Relaxed structures: Cmc21 Si2N2O(110) on P63mc AlN(11-20)

1 cell of Si2N2O(110) on 1 of AlN(11-20), with [001] along [0001]; the film is strained by +3.0% and +2.5% in the plane and −1.9% along its normal. The learned potential PET-MAD placed the film on the substrate, for up to three pairs of terminations. DFT then relaxed up to 6 Å on each side of the interface, with the rest of the substrate held and the rest of the film rigid, and the same atoms of each slab alone.

The strained slab of Cmc21 Si2N2O(110) alone (16 N, 8 O and 16 Si atoms), relaxed in r2SCAN+rVV10:
40
Lattice="4.9718 0 0 0 5.3721 0 0 0 30.24" pbc="T T F"
N 3.252 1.148 6.735
Si 4.748 1.525 7.164
O 0.319 3.029 7.278
N 0.767 0.316 7.807
Si 2.481 0.576 8.093
Si 4.938 4.241 8.362
N 3.237 4.442 8.662
O 2.587 1.737 9.281
Si 2.443 3.302 9.733
N 0.755 3.742 9.816
N 3.244 3.437 11.261
Si 4.926 3.846 11.35
O 0.167 0.001 11.884
N 0.745 2.692 12.395
Si 2.442 2.946 12.719
Si 4.929 1.235 12.938
N 3.232 1.49 13.265
O 2.653 4.179 13.773
Si 2.445 0.34 14.313
N 0.755 0.745 14.399
N 3.239 0.467 15.842
Si 4.929 0.869 15.927
O 0.167 2.4 16.466
N 0.745 5.091 16.977
Si 2.442 5.345 17.301
Si 4.929 3.633 17.519
N 3.232 3.889 17.847
O 2.653 1.206 18.354
Si 2.441 2.735 18.889
N 0.758 3.137 18.974
N 3.241 2.842 20.42
Si 4.929 3.273 20.502
O 0.111 4.833 20.964
N 0.75 2.13 21.567
Si 2.452 2.337 21.872
Si 4.966 0.631 22.143
N 3.253 0.887 22.419
O 2.797 3.552 22.955
Si 2.258 5.059 23.064
N 0.765 0.067 23.508
